Relaxed point defects in InSiTe3 (P-31m)

Each is one defect in a periodic cell, named by the atoms that it adds and removes. Nearby atoms may have rearranged, and its site needn't be the most stable one. Unless it was free, the lattice is the bulk crystal's, which may come from another functional.

One interstitial O atom (In10OSi10Te30, charge +1, atomic moments summing to 0.6 μB), loosely relaxed in r2SCAN+rVV10:
51
Lattice="-3.5382 -6.1283 7.2124 -10.6146 6.1283 0 -10.6146 -6.1283 -7.2124" pbc="T T T"
Si -10.565 -6.024 -6.039
O -19.648 0.317 -5.526
Te -11.866 -3.986 -5.324
Te -17.904 -0.922 -5.325
Te -15.188 -2.133 -5.169
Te -20.042 -5.969 -2.134
Te -13.01 -10.136 -1.952
Te -19.972 -1.878 -2.035
Te -16.533 -8.205 -1.931
Te -13.051 -6.097 -1.912
Te -16.542 -4.02 -1.878
Te -9.454 -3.962 -1.9
Te -5.899 -2.051 -1.887
Te -13.016 2.095 -1.875
Te -12.947 -2.044 -1.85
Te -16.561 0.001 -1.833
Te -9.532 0.05 -1.85
Si -17.707 -6.13 -1.171
Si -10.65 -6.033 -1.169
Si -14.163 0.019 -1.1
Si -7.143 -0.01 -1.111
In -21.16 -3.846 -0.323
In -14.209 -8.128 0
In -14.148 -4.054 -0.015
In -7.101 -4.062 0
In -3.537 -2.034 0.047
In -3.55 2.023 -0.013
In -17.689 -2.021 0.052
In -10.643 -2.029 0.062
In -10.646 2.077 0.062
Si -10.636 -6.158 1.14
Si -17.726 -6.126 1.151
Si -14.186 0.016 1.208
Si -7.078 0.003 1.2
Te -11.808 -8.293 1.813
Te -19.075 -4.1 1.828
Te -8.239 -6.131 1.9
Te -15.321 -6.047 1.879
Te -11.837 -4.098 1.936
Te -4.75 -4.022 1.933
Te -15.363 -2.088 1.93
Te -8.274 -2.089 1.924
Te -11.779 0.006 1.945
Te -4.677 0.012 1.924
Te -11.75 4.128 1.926
Te -8.337 2.023 1.999
Te -13.175 -2.078 5.172
Te -5.975 -6.117 5.319
Te -9.41 -4.111 5.269
Si -14.199 0.057 6.071
In -10.71 -1.935 6.497

One interstitial C atom (CIn10Si10Te30, charge +2), loosely relaxed in r2SCAN+rVV10:
51
Lattice="-3.5382 -6.1283 7.2124 -10.6146 6.1283 0 -10.6146 -6.1283 -7.2124" pbc="T T T"
Si -10.513 -5.968 -6.051
Te -11.838 -3.993 -5.262
Te -15.383 -2.121 -5.267
Te -18.661 0.231 -5.201
Te -13.184 -10.08 -2.07
Te -20.067 -6.351 -2.061
Te -19.839 -1.895 -2.065
Te -16.533 -8.188 -1.854
Te -16.544 -4.026 -1.856
Te -13.049 -6.181 -1.818
Te -9.482 -4.032 -1.809
Te -12.947 -2.092 -1.833
Te -5.839 -2.082 -1.845
Te -9.499 -0.06 -1.841
Te -16.501 0.007 -1.846
Te -12.959 2.092 -1.825
Si -17.732 -6.104 -1.141
Si -10.633 -6.146 -1.123
Si -14.118 -0.003 -1.074
Si -7.094 -0.041 -1.11
In -21.233 -4.058 -1.006
In -14.143 -4.078 0.038
In -7.045 -4.065 0.002
In -10.602 2.019 0.019
In -3.562 2.003 0.003
In -7.041 3.99 0.012
In -14.26 -8.138 0.078
In -10.633 -2.063 0.125
In -17.62 -1.983 0.057
In -3.502 -2.04 0.098
Si -10.528 -6.26 1.185
Si -17.861 -6.133 1.166
C -21.221 -4.056 1.217
Si -14.16 -0.006 1.236
Si -7.059 -0.024 1.2
Te -8.147 -6.13 1.938
Te -4.733 -4.041 1.947
Te -8.231 -2.123 1.944
Te -8.293 2.06 1.927
Te -11.702 -8.407 2.048
Te -15.453 -6.013 1.957
Te -11.834 -4.264 1.991
Te -19.119 -4.008 2.018
Te -15.307 -2.119 1.987
Te -11.756 -0.005 1.97
Te -4.656 0.005 1.956
Te -11.611 4.158 1.951
Te -9.428 -4.116 5.317
Te -5.916 -6.162 5.376
Te -12.915 -2.073 5.35
Si -14.111 0.012 6.064

One interstitial C atom (CIn10Si10Te30, charge +4), loosely relaxed in r2SCAN+rVV10:
51
Lattice="-3.5382 -6.1283 7.2124 -10.6146 6.1283 0 -10.6146 -6.1283 -7.2124" pbc="T T T"
Si -10.771 -5.957 -5.739
Te -15.34 -2.173 -5.359
Te -12.147 -3.897 -5.221
Te -18.104 -0.168 -5.02
C -9.31 -5.548 -4.675
Te -9.65 -4.316 -2.973
Te -19.909 -2.037 -2.121
Te -20.113 -6.187 -1.965
Te -13.17 -6.161 -1.96
Te -16.531 -8.191 -1.931
Te -16.533 -4.04 -1.877
Te -13.064 -10.168 -1.787
Te -5.954 -2.208 -1.844
Te -9.572 -0.121 -1.778
Te -12.972 2.064 -1.785
Te -12.903 -2.101 -1.722
Te -16.474 0.027 -1.745
Si -10.7 -6.18 -1.485
Si -17.732 -6.13 -1.165
Si -7.139 -0.119 -1.128
Si -14.086 -0.013 -0.951
In -21.156 -3.889 -0.379
In -14.262 -8.112 0.049
In -14.192 -4.108 0.034
In -17.647 -2.027 -0.017
In -3.501 -2.064 0.107
In -10.659 2.09 0.107
In -6.813 -4.04 0.257
In -10.713 -1.783 0.38
Si -10.572 -6.045 0.847
Si -17.765 -6.151 1.165
Si -7.076 0.009 1.185
Si -14.182 -0.024 1.362
Te -11.734 -8.141 1.676
Te -8.236 -6.135 1.77
Te -19.156 -4.14 1.861
Te -11.811 -4.107 1.86
Te -4.664 0.03 1.876
Te -8.255 2.124 1.886
Te -15.375 -6.089 1.97
Te -15.395 -2.132 2.04
Te -8.253 -2.071 2.001
Te -4.665 -4.02 2.127
Te -11.815 4.09 2.075
Te -11.8 0.129 2.174
Te -9.474 -4.235 5.148
Te -5.836 -6.207 5.408
Te -12.997 -2.068 5.443
Si -14.101 0.004 6.362
In -7.186 -4.156 7.007
In -10.525 -2.221 7.004

One interstitial C atom (CIn10Si10Te30, atomic moments summing to 1.2 μB), loosely relaxed in r2SCAN+rVV10:
51
Lattice="-3.5382 -6.1283 7.2124 -10.6146 6.1283 0 -10.6146 -6.1283 -7.2124" pbc="T T T"
Si -10.288 -6.111 -6.388
C -19.046 0.002 -6.214
Te -11.628 -4.14 -5.445
Te -15.461 -2.065 -5.346
Te -18.372 0.041 -4.27
Te -13.023 -10.119 -2.13
Te -20.088 -6.133 -2.012
Te -16.518 -8.174 -1.9
Te -13.017 -6.119 -1.9
Te -20.056 -2.115 -1.888
Te -12.945 -2.104 -1.856
Te -9.472 -0.038 -1.875
Te -12.986 2.053 -1.888
Te -9.41 -4.061 -1.849
Te -16.532 -4.024 -1.85
Te -5.888 -2.106 -1.849
Te -16.483 -0.022 -1.588
Si -10.614 -6.152 -1.152
Si -17.736 -6.111 -1.146
Si -7.063 0.006 -1.146
Si -14.06 -0.026 -1.013
In -21.462 -7.961 -0.061
In -21.494 -4.321 -0.09
In -10.586 2.053 -0.066
In -14.176 -8.16 -0.04
In -14.173 -4.103 0.036
In -3.466 -2.008 0.005
In -7.034 -4.037 0.149
In -17.777 -2.101 0.131
In -10.616 -2.049 0.078
Si -10.604 -6.183 1.156
Si -17.76 -6.138 1.17
Si -7.036 0.056 1.165
Si -14.096 -0.018 1.286
Te -11.58 4.164 1.762
Te -11.837 -8.255 1.868
Te -15.356 -6.144 1.918
Te -19.105 -4.132 1.894
Te -11.819 -4.119 1.916
Te -11.672 0.011 1.938
Te -4.626 0.025 1.906
Te -8.272 2.137 1.88
Te -8.229 -6.128 1.971
Te -4.627 -4.008 1.966
Te -15.325 -2.111 1.982
Te -8.221 -2.024 1.97
Te -13.013 -2.101 5.097
Te -6.037 -6.107 5.245
Te -9.492 -4.005 5.33
Si -14.205 0.019 5.775
In -7.107 -4.056 7.191

One interstitial C atom (CIn10Si10Te30, charge -2), loosely relaxed in r2SCAN+rVV10:
51
Lattice="-3.5382 -6.1283 7.2124 -10.6146 6.1283 0 -10.6146 -6.1283 -7.2124" pbc="T T T"
In -14.107 -3.946 -7.07
Si -10.46 -6.143 -5.93
Te -11.726 -4.107 -5.18
Te -15.151 -2.148 -5.044
Te -18.716 -0.058 -4.898
Te -13.125 -10.096 -1.898
Te -12.977 -6.169 -1.887
Te -9.418 -4.05 -1.89
Te -19.933 -2.085 -1.943
Te -5.789 -2.035 -1.94
Te -9.448 -0.032 -1.931
Te -16.556 -8.139 -1.776
Te -16.556 -4.117 -1.798
Te -12.94 -2.159 -1.752
Te -16.468 -0.032 -1.817
Te -12.873 2.032 -1.812
Si -10.584 -6.159 -1.16
Si -7.032 0.027 -1.222
Si -17.924 -6.121 -1.079
Si -14.084 -0.031 -1.063
In -21.286 -4.121 -0.417
In -7.019 -4.055 -0.05
In -17.634 -2.161 0.099
In -10.582 -2.1 0.078
In -3.506 -2.029 0.054
In -10.531 1.988 0.071
In -14.146 -8.065 0.218
In -14.149 -4.214 0.152
C -20.989 -6.118 0.59
Si -19.149 -6.126 0.982
Si -10.538 -6.233 1.146
Si -7.013 0.112 1.081
Si -14.109 0.005 1.241
Te -8.094 2.317 1.637
Te -11.643 -8.396 1.806
Te -15.425 -6.126 1.769
Te -8.12 -2.048 1.832
Te -8.132 -6.131 1.867
Te -4.693 -4.031 1.944
Te -4.65 0.036 1.914
Te -11.744 4.047 1.936
Te -11.72 -4.162 1.956
Te -15.295 -2.053 2.004
Te -11.706 -0.029 1.964
Te -18.674 -3.97 2.141
Te -9.28 0.075 4.538
Te -9.281 -4.066 5.216
Te -13.098 -2.064 5.187
Te -5.899 -6.079 5.476
Si -14.099 0.021 6.171
In -10.595 -1.798 6.467

One interstitial C atom (CIn10Si10Te30, charge -1, atomic moments summing to 0.6 μB), loosely relaxed in r2SCAN+rVV10:
51
Lattice="-3.5382 -6.1283 7.2124 -10.6146 6.1283 0 -10.6146 -6.1283 -7.2124" pbc="T T T"
Si -10.22 -6.114 -6.389
C -18.984 -0.022 -6.256
Te -11.586 -4.157 -5.447
Te -15.434 -2.108 -5.403
Te -18.251 0.013 -4.306
Te -13.027 -10.116 -2.159
Te -20.079 -6.109 -2.066
Te -16.478 -8.144 -1.957
Te -13.002 -6.106 -1.898
Te -16.532 -4.004 -1.86
Te -20.055 -2.087 -1.871
Te -9.483 -0.037 -1.863
Te -12.997 2.047 -1.862
Te -9.448 -4.004 -1.784
Te -12.979 -2.086 -1.848
Te -5.895 -2.096 -1.839
Te -16.529 -0.006 -1.561
Si -17.734 -6.106 -1.194
Si -10.608 -6.128 -1.121
Si -7.073 0.017 -1.137
Si -14.104 -0.02 -0.999
In -14.161 -8.175 -0.058
In -21.497 -4.333 -0.119
In -17.696 -10.144 -0.041
In -14.181 -4.101 0.033
In -3.468 -1.996 0.014
In -10.563 2.052 -0.048
In -10.637 -2.092 0.11
In -7.055 -4.031 0.166
In -17.803 -2.11 0.156
Si -17.765 -6.164 1.122
Si -10.625 -6.191 1.188
Si -7.032 0.067 1.176
Si -14.117 -0.017 1.298
Te -11.555 4.175 1.761
Te -11.838 -8.281 1.875
Te -15.368 -6.15 1.888
Te -19.125 -4.188 1.912
Te -11.691 -0.001 1.946
Te -4.615 0.026 1.899
Te -8.263 2.144 1.905
Te -8.253 -6.127 2.004
Te -11.864 -4.148 1.963
Te -4.639 -4 1.971
Te -15.346 -2.111 1.99
Te -8.21 -2.016 1.988
Te -13.057 -2.126 5.063
Te -6.024 -6.089 5.266
Te -9.503 -3.997 5.321
Si -14.186 0.016 5.779
In -10.853 -1.837 7.111

One interstitial C atom (CIn10Si10Te30, charge +1, atomic moments summing to 0.5 μB), loosely relaxed in r2SCAN+rVV10:
51
Lattice="-3.5382 -6.1283 7.2124 -10.6146 6.1283 0 -10.6146 -6.1283 -7.2124" pbc="T T T"
Si -10.864 -5.964 -5.611
Te -15.366 -2.037 -5.352
Te -12.202 -3.88 -5.281
Te -18.199 -0.024 -5.229
C -9.424 -5.588 -4.542
Te -9.488 -4.423 -2.762
Te -20.078 -6.184 -1.959
Te -16.494 -4.075 -1.993
Te -20.011 -2.17 -2.026
Te -16.535 -8.236 -1.932
Te -13.134 -6.205 -1.938
Te -5.926 -2.14 -1.877
Te -12.886 -2.082 -1.796
Te -9.558 -0.08 -1.829
Te -16.469 0.032 -1.843
Te -12.963 2.084 -1.799
Te -13.022 -10.225 -1.709
Si -10.684 -6.225 -1.411
Si -17.694 -6.141 -1.2
Si -7.149 -0.076 -1.132
Si -14.091 -0.005 -1.024
In -21.117 -4.047 -0.104
In -17.616 -2.064 -0.105
In -14.193 -4.113 -0.036
In -14.239 -8.181 0.055
In -6.831 -4.087 0.132
In -3.542 -2.026 0.107
In -10.65 2.1 0.11
In -10.754 -1.776 0.283
Si -10.578 -6.076 0.906
Si -17.688 -6.099 1.11
Si -7.128 -0.038 1.181
Si -14.166 -0.01 1.286
Te -8.211 -6.132 1.742
Te -11.741 -8.144 1.765
Te -11.821 -4.085 1.814
Te -18.755 -3.944 1.831
Te -15.305 -6.097 1.898
Te -15.34 -2.104 1.945
Te -8.307 -2.148 1.888
Te -4.745 0.006 1.919
Te -8.282 2.062 1.92
Te -4.703 -4.04 2.062
Te -11.803 0.123 2.131
Te -11.882 4.046 2.083
Te -9.502 -4.152 5.246
Te -5.868 -6.186 5.467
Te -13.034 -2.028 5.47
Si -14.147 0.014 6.472
In -7.186 -4.107 7.12
In -10.615 -2.136 7.11

One interstitial P atom (In10PSi10Te30, charge -3), loosely relaxed in r2SCAN+rVV10:
51
Lattice="-3.5382 -6.1283 7.2124 -10.6146 6.1283 0 -10.6146 -6.1283 -7.2124" pbc="T T T"
Si -10.545 -6.11 -5.69
Te -18.472 -0.078 -5.624
Te -12.009 -4.002 -5.423
Te -15.322 -2.102 -5.4
P -9.791 -5.609 -3.591
Te -20.012 -6.149 -2.136
Te -16.468 -8.19 -1.988
Te -13.061 -10.261 -1.875
Te -13.163 -6.181 -1.894
Te -16.498 -4.026 -1.914
Te -20.044 -2.182 -1.914
Te -5.827 -2.063 -1.891
Te -16.569 0.015 -1.906
Te -12.956 2.035 -1.853
Te -12.961 -2.087 -1.847
Te -9.504 0.071 -1.843
Te -9.316 -3.717 -1.599
Si -10.645 -6.059 -1.531
Si -17.693 -6.132 -1.227
Si -14.185 -0.019 -1.131
Si -7.107 -0.049 -1.126
In -21.192 -4.088 -0.145
In -14.189 -8.199 0.013
In -14.184 -4.107 0.005
In -17.724 -2.045 -0.014
In -3.534 -2.013 0.013
In -10.576 2.072 0.082
In -7.018 -4.07 0.15
In -10.661 -2.01 0.225
Si -10.674 -6.158 0.853
Si -17.715 -6.134 1.089
Si -14.174 -0.021 1.184
Si -7.08 0.001 1.189
Te -11.827 -8.211 1.805
Te -8.352 -6.196 1.85
Te -15.338 -6.118 1.897
Te -11.877 -4.182 1.901
Te -18.818 -4.045 1.91
Te -15.374 -2.08 1.93
Te -4.684 0.026 1.885
Te -8.195 2.131 1.884
Te -11.874 3.989 1.922
Te -4.699 -4.055 1.978
Te -11.79 -0.022 1.992
Te -8.214 -2.039 2.076
Te -9.413 -4.153 5.214
Te -5.859 -6.217 5.347
Te -13.044 -2.079 5.343
Si -14.146 -0.029 6.352
In -10.536 -2.081 6.953
In -7.078 -4.085 7.081

One interstitial P atom (In10PSi10Te30, charge -1), loosely relaxed in r2SCAN+rVV10:
51
Lattice="-3.5382 -6.1283 7.2124 -10.6146 6.1283 0 -10.6146 -6.1283 -7.2124" pbc="T T T"
Si -10.472 -6.141 -5.894
Te -11.764 -4.084 -5.228
Te -15.157 -2.186 -5.194
Te -18.846 -0.004 -4.69
Te -13.086 -10.128 -1.932
Te -16.463 -8.184 -1.898
Te -13.01 -6.144 -1.882
Te -16.45 -4.06 -1.909
Te -9.481 -3.992 -1.851
Te -20.009 -2.053 -1.949
Te -5.819 -2.068 -1.948
Te -16.503 0 -1.869
Te -9.469 -0.001 -1.875
Te -12.938 2.06 -1.87
Te -12.923 -2.091 -1.83
Si -17.783 -6.119 -1.269
Si -7.048 -0.019 -1.193
Si -10.621 -6.113 -1.139
Si -14.116 -0.009 -1.109
In -21.356 -3.832 -0.193
In -17.619 -10.155 0.042
In -14.167 -4.114 0.045
In -7.055 -4.057 -0.039
In -17.644 -2.091 -0.017
In -3.528 -2.046 0.046
In -10.637 2.014 0.045
In -14.223 -8.131 0.068
In -10.621 -2.053 0.1
P -20.75 -6.169 0.57
Si -17.932 -6.119 1.073
Si -7.026 0.023 1.118
Si -10.599 -6.146 1.172
Si -14.133 0.007 1.196
Te -15.416 -6.111 1.809
Te -8.197 2.149 1.813
Te -11.829 -8.213 1.911
Te -8.184 -6.137 1.865
Te -4.723 -4.046 1.919
Te -8.161 -2.097 1.875
Te -15.338 -2.049 1.939
Te -4.646 0.013 1.9
Te -11.767 4.039 1.945
Te -11.819 -4.088 1.951
Te -18.728 -3.918 1.983
Te -11.746 0.003 1.961
Te -9.298 0.013 4.711
Te -9.325 -4.116 5.212
Te -13.102 -2.104 5.208
Te -5.861 -6.125 5.455
Si -14.057 0.008 6.197
In -10.761 -2.29 6.842

One interstitial P atom (In10PSi10Te30, charge +1), loosely relaxed in r2SCAN+rVV10:
51
Lattice="-3.5382 -6.1283 7.2124 -10.6146 6.1283 0 -10.6146 -6.1283 -7.2124" pbc="T T T"
In -14.145 -4.101 -7.181
Si -10.633 -6.116 -6.032
Te -11.783 -4.021 -5.286
Te -15.344 -2.078 -5.288
Te -18.9 -0.321 -5.161
Te -13.107 -10.148 -1.997
Te -20.078 -6.269 -1.976
Te -19.95 -2.01 -1.953
Te -16.542 -8.204 -1.906
Te -13.024 -6.117 -1.919
Te -9.429 -4.063 -1.88
Te -16.506 -4.046 -1.929
Te -12.954 -2.078 -1.895
Te -5.914 -2.109 -1.904
Te -16.51 0.039 -1.887
Te -9.504 0.039 -1.825
Te -12.899 2.084 -1.849
Si -17.695 -6.104 -1.148
Si -10.647 -6.127 -1.135
Si -14.111 0.014 -1.128
Si -7.089 -0.034 -1.129
In -21.254 -4.097 -0.624
In -14.215 -8.134 -0.051
In -14.15 -4.067 0.001
In -7.078 -4.095 0.025
In -3.557 -2.065 0.002
In -17.616 -2 -0.027
In -10.62 -2.021 0.019
In -7.063 3.977 -0.03
In -10.595 2.047 0.078
Si -17.688 -6.147 1.164
Si -10.604 -6.102 1.179
Si -14.122 0.021 1.184
Si -7.055 -0.043 1.182
Te -8.211 -6.168 1.921
Te -15.288 -6.134 1.878
P -21.22 -4.066 1.906
Te -11.801 -4.013 1.9
Te -4.746 -4.045 1.911
Te -15.316 -2.055 1.923
Te -8.256 -2.116 1.92
Te -4.651 -0.024 1.909
Te -8.241 2.038 1.947
Te -11.81 4.052 1.923
Te -11.74 0.012 1.954
Te -12.085 -7.934 2.086
Te -18.501 -3.967 2.091
Te -5.943 -6.135 5.349
Te -9.414 -4.112 5.309
Te -12.959 -2.091 5.31
Si -14.148 -0.031 6.079

One interstitial P atom (In10PSi10Te30, charge +3), loosely relaxed in r2SCAN+rVV10:
51
Lattice="-3.5382 -6.1283 7.2124 -10.6146 6.1283 0 -10.6146 -6.1283 -7.2124" pbc="T T T"
Si -10.612 -6.036 -5.937
Te -11.849 -3.965 -5.282
Te -15.386 -2.119 -5.318
Te -18.785 0.081 -5.252
P -7.208 -3.951 -3.616
Te -16.645 -8.208 -2.013
Te -5.865 -2.13 -1.952
Te -9.544 -0.018 -1.96
Te -13.026 -10.161 -1.892
Te -20.134 -6.171 -1.929
Te -12.983 -6.136 -1.892
Te -9.409 -4.057 -1.909
Te -16.52 -4.044 -1.912
Te -19.963 -2.142 -1.924
Te -12.939 -2.053 -1.922
Te -16.557 0.034 -1.912
Te -12.95 2.139 -1.894
Si -7.145 -0.045 -1.261
Si -10.576 -6.237 -1.165
Si -17.744 -6.106 -1.158
Si -14.121 0.05 -1.183
In -14.418 -8.198 -0.173
In -21.255 -4.132 -0.12
In -14.13 -4.082 -0.044
In -17.681 -2.057 0.002
In -3.565 1.996 -0.016
In -10.576 2.055 -0.003
In -7.016 -4.053 0.116
In -10.698 -1.862 0.083
In -3.295 -2.081 0.206
Si -14.181 0.013 1.135
Si -7.061 -0.037 1.062
Si -17.707 -6.193 1.16
Si -10.494 -6.113 1.176
Te -15.271 -6.141 1.834
Te -8.222 2.056 1.841
Te -11.789 -8.222 1.9
Te -8.11 -6.17 1.917
Te -18.899 -4.076 1.943
Te -11.771 -4.06 1.875
Te -15.312 -2.101 1.877
Te -8.315 -2.057 1.871
Te -4.677 -0.036 1.865
Te -11.798 0.089 1.942
Te -4.699 -4.027 1.959
Te -11.645 4.069 2.05
Te -9.393 -4.166 5.166
Te -5.921 -6.184 5.41
Te -12.944 -2.062 5.358
Si -14.129 0.002 6.17
In -10.487 -2.228 7.049

One interstitial P atom (In10PSi10Te30, atomic moments summing to 0.6 μB), loosely relaxed in r2SCAN+rVV10:
51
Lattice="-3.5382 -6.1283 7.2124 -10.6146 6.1283 0 -10.6146 -6.1283 -7.2124" pbc="T T T"
Si -10.53 -5.947 -6.13
Te -11.902 -3.965 -5.433
P -19.203 0.883 -5.298
Te -15.048 -2.179 -5.218
Te -18.139 -1.326 -5.136
Te -13.033 -10.056 -2.045
Te -16.529 -8.131 -1.993
Te -20.143 -5.988 -1.964
Te -13.046 -6.044 -1.93
Te -16.59 -4.007 -1.893
Te -9.453 -3.968 -1.911
Te -5.869 -2.074 -1.934
Te -12.966 -2.036 -1.908
Te -16.602 -0.02 -1.861
Te -9.499 0.053 -1.929
Te -12.996 2.091 -1.92
Te -20.113 -2.015 -1.848
Si -17.746 -6.112 -1.152
Si -14.188 0.022 -1.161
Si -7.113 -0.042 -1.165
Si -10.659 -6.024 -1.144
In -14.169 -8.089 -0.041
In -7.066 -4.09 -0.021
In -21.369 -4.023 0.003
In -14.184 -4.018 -0.027
In -10.634 -1.996 -0.007
In -3.484 -2.017 0.002
In -10.595 2.069 -0.016
In -17.783 -2.067 0.057
Si -7.037 -0.105 1.143
Si -14.18 0.027 1.147
Si -17.722 -6.112 1.163
Si -10.649 -6.005 1.166
Te -15.299 -6.035 1.848
Te -4.633 0.013 1.847
Te -11.857 -8.045 1.928
Te -8.245 -6.115 1.899
Te -18.984 -4.083 1.932
Te -4.72 -4.002 1.882
Te -11.844 -3.933 1.905
Te -8.254 -2.169 1.862
Te -15.389 -2.046 1.888
Te -11.772 0.07 1.871
Te -11.636 4.172 1.857
Te -8.402 1.75 2.033
Te -13.144 -2.038 5.134
Te -9.432 -4.104 5.228
Te -5.956 -6.109 5.265
Si -14.162 0.127 5.98
In -10.729 -2.009 6.61
In -7.068 -4.047 7.083

One interstitial P atom (In10PSi10Te30, charge +2, atomic moments summing to 0.6 μB), loosely relaxed in r2SCAN+rVV10:
51
Lattice="-3.5382 -6.1283 7.2124 -10.6146 6.1283 0 -10.6146 -6.1283 -7.2124" pbc="T T T"
Si -10.625 -6.058 -6.025
Te -11.815 -3.996 -5.27
Te -15.366 -2.097 -5.267
Te -18.856 -0.112 -5.106
Te -13.206 -10.114 -2.063
Te -20.053 -6.365 -2.036
Te -19.867 -1.925 -2.007
Te -16.546 -8.201 -1.886
Te -13.037 -6.154 -1.883
Te -16.531 -4.032 -1.89
Te -12.941 -2.077 -1.88
Te -5.899 -2.109 -1.893
Te -16.501 0.03 -1.866
Te -9.456 -4.044 -1.845
Te -9.509 0.014 -1.822
Te -12.907 2.089 -1.831
Si -17.704 -6.103 -1.137
Si -10.649 -6.13 -1.123
Si -14.106 0.008 -1.107
Si -7.094 -0.044 -1.125
In -21.258 -4.093 -1.02
In -14.258 -8.128 0
In -14.135 -4.066 -0.009
In -7.07 -4.082 0.015
In -3.554 -2.064 0.029
In -17.582 -1.985 0.032
In -3.554 2.005 0.021
In -7.046 3.952 0.005
In -10.624 -2.028 0.065
In -10.602 2.038 0.076
Si -17.72 -6.168 1.178
Si -10.571 -6.149 1.194
Si -14.136 0.012 1.204
Si -7.055 -0.038 1.186
P -21.217 -4.027 1.519
Te -8.182 -6.168 1.94
Te -15.316 -6.088 1.907
Te -11.814 -4.097 1.939
Te -4.749 -4.045 1.92
Te -8.244 -2.122 1.925
Te -4.653 -0.021 1.926
Te -15.284 -2.089 1.956
Te -11.749 0.006 1.967
Te -8.258 2.044 1.953
Te -11.746 4.085 1.953
Te -12.017 -8.029 2.148
Te -18.613 -4.004 2.143
Te -9.418 -4.127 5.308
Te -5.935 -6.159 5.366
Te -12.929 -2.082 5.353
Si -14.139 -0.02 6.085

One interstitial F atom (FIn10Si10Te30, charge -1), loosely relaxed in r2SCAN+rVV10:
51
Lattice="-3.5382 -6.1283 7.2124 -10.6146 6.1283 0 -10.6146 -6.1283 -7.2124" pbc="T T T"
Si -10.623 -6.108 -6.08
Te -11.814 -4.024 -5.357
Te -15.451 -2.223 -5.405
Te -18.829 0.016 -5.382
F -14.166 0.01 -3.923
Te -13.01 -10.202 -1.969
Te -13.018 -6.102 -1.995
Te -20.039 -2.037 -1.997
Te -16.558 -8.144 -1.881
Te -20.042 -6.138 -1.876
Te -16.574 -4.104 -1.861
Te -9.446 -4.021 -1.929
Te -12.976 -2.073 -1.865
Te -5.917 -2.096 -1.903
Te -16.591 0.005 -1.856
Te -9.524 -0.009 -1.885
Te -12.993 2.089 -1.833
Si -10.635 -6.112 -1.223
Si -7.116 -0.015 -1.166
Si -14.188 0 -1.109
Si -17.717 -6.129 -0.834
In -14.174 -8.155 -0.105
In -21.235 -4.074 -0.12
In -14.186 -4.083 -0.053
In -7.116 -4.085 0.012
In -3.578 -2.058 0.037
In -17.707 -2.047 -0.031
In -10.646 -2.044 0.025
In -10.647 2.036 0.032
Si -10.637 -6.133 1.087
Si -7.097 0.009 1.143
Si -14.189 -0.012 1.201
Si -17.72 -6.132 1.576
Te -11.826 -8.217 1.805
Te -15.153 -6.138 1.788
Te -19.008 -3.918 1.804
Te -8.254 -6.117 1.873
Te -11.824 -4.063 1.869
Te -4.776 -4.056 1.946
Te -15.372 -2.098 1.923
Te -8.28 -2.063 1.916
Te -11.783 -0.005 1.94
Te -4.692 -0.002 1.872
Te -8.306 2.083 1.882
Te -11.806 4.076 1.908
Te -9.48 -4.088 5.241
Te -5.989 -6.146 5.305
Te -13.006 -2.096 5.285
Si -14.196 -0.013 6.034
In -7.09 -4.072 7.142
In -10.643 -2.039 7.134

One interstitial F atom (FIn10Si10Te30, charge +1), loosely relaxed in r2SCAN+rVV10:
51
Lattice="-3.5382 -6.1283 7.2124 -10.6146 6.1283 0 -10.6146 -6.1283 -7.2124" pbc="T T T"
Si -10.994 -6.02 -5.982
F -9.533 -5.71 -5.252
Te -12.097 -3.878 -5.322
Te -17.745 -0.558 -5.303
Te -15.286 -1.878 -5.155
Te -20.001 -6.08 -1.982
Te -16.439 -4.051 -1.956
Te -19.979 -2.062 -1.955
Te -16.479 -8.216 -1.908
Te -12.991 -6.13 -1.895
Te -9.428 -4.071 -1.897
Te -12.91 -2.058 -1.869
Te -5.889 -2.106 -1.928
Te -9.521 -0.022 -1.893
Te -16.491 0.064 -1.851
Te -12.948 2.086 -1.858
Te -12.884 -10.232 -1.756
Si -17.629 -6.116 -1.166
Si -7.121 -0.055 -1.188
Si -10.593 -6.159 -1.142
Si -14.099 0.011 -1.093
In -17.593 -1.998 -0.081
In -14.111 -8.169 -0.007
In -20.942 -4.09 0.028
In -14.091 -4.068 -0.018
In -7.095 -4.087 0.023
In -10.597 -2.079 0.047
In -3.587 -2.069 0.032
In -10.635 1.995 0.068
Si -17.554 -6.005 1.143
Si -7.102 -0.038 1.123
Si -10.591 -6.224 1.168
Si -14.108 0.021 1.214
Te -8.236 2.055 1.822
Te -11.76 -8.357 1.895
Te -8.186 -6.165 1.888
Te -15.179 -6.104 1.898
Te -11.783 -4.135 1.934
Te -4.739 -4.049 1.946
Te -18.654 -3.897 1.91
Te -15.29 -2.069 1.889
Te -8.252 -2.112 1.918
Te -4.703 0.039 1.851
Te -11.72 -0.017 1.971
Te -11.846 4.042 1.992
Te -9.464 -4.106 5.199
Te -5.974 -6.156 5.286
Te -13.167 -2.066 5.254
Si -14.229 0.042 6.143
In -10.805 -2.139 6.791
In -7.166 -4.126 7.063
